Relaxed crystal structures

Cs2Ag2VS4 (Ibam), relaxed in r2SCAN+rVV10:
{"group": "Ibam", "cell": {"a": 5.887, "b": 11.561, "c": 13.759}, "sites": [["Cs", "8j", 0.2216, 0.3671, 0], ["V", "4a", 0, 0, 0.25], ["Ag", "8g", 0, 0.2712, 0.25], ["S", "16k", 0.2168, 0.1082, 0.1528]]}

Cs2Ag2CrS4 (Ibam), relaxed in r2SCAN+rVV10:
{"group": "Ibam", "cell": {"a": 5.888, "b": 11.486, "c": 13.74}, "sites": [["Cs", "8j", 0.2181, 0.3674, 0], ["Cr", "4a", 0, 0, 0.25], ["Ag", "8g", 0, 0.2748, 0.25], ["S", "16k", 0.2091, 0.1086, 0.1524]]}

Rb2Ag2CrS4 (Ibam), relaxed in r2SCAN+rVV10:
{"group": "Ibam", "cell": {"a": 5.811, "b": 11.31, "c": 13.232}, "sites": [["Rb", "8j", 0.2207, 0.3684, 0], ["Cr", "4a", 0, 0, 0.25], ["Ag", "8g", 0, 0.2774, 0.25], ["S", "16k", 0.2085, 0.109, 0.1462]]}

Cs2Ag2CrSe4 (Ibam), relaxed in r2SCAN+rVV10:
{"group": "Ibam", "cell": {"a": 6.057, "b": 12.016, "c": 14.13}, "sites": [["Cs", "8j", 0.2208, 0.3657, 0], ["Cr", "4a", 0, 0, 0.25], ["Ag", "8g", 0, 0.2659, 0.25], ["Se", "16k", 0.2183, 0.1089, 0.1497]]}

Cs2Li2CrSe4 (Ibam), relaxed in r2SCAN+rVV10:
{"group": "Ibam", "cell": {"a": 6.11, "b": 11.624, "c": 14.287}, "sites": [["Cs", "8j", 0.2189, 0.3734, 0], ["Cr", "4a", 0, 0, 0.25], ["Li", "8g", 0, 0.2734, 0.25], ["Se", "16k", 0.208, 0.1191, 0.1544]]}

Cs2Ag2CrS4 (P42/mcm), relaxed in r2SCAN+rVV10:
{"group": "P4_2/mcm", "cell": {"a": 6.045, "c": 13.252}, "sites": [["Cs", "4j", 0.2726, 0.2726, 0.5], ["Cr", "2b", 0, 0, 0.25], ["Ag", "4e", 0, 0.5, 0.25], ["S", "8o", 0.2088, 0.2088, 0.1502]]}

Cs2Ag2CrS4 (Fddd), relaxed in r2SCAN+rVV10:
{"group": "Fddd", "origin": 1, "cell": {"a": 6.132, "b": 14.231, "c": 23.197}, "sites": [["Cs", "16g", 0, 0, 0.1851], ["Cr", "8a", 0, 0, 0], ["Ag", "16g", 0, 0, 0.5618], ["S", "32h", 0.8118, 0.0959, 0.0561]]}
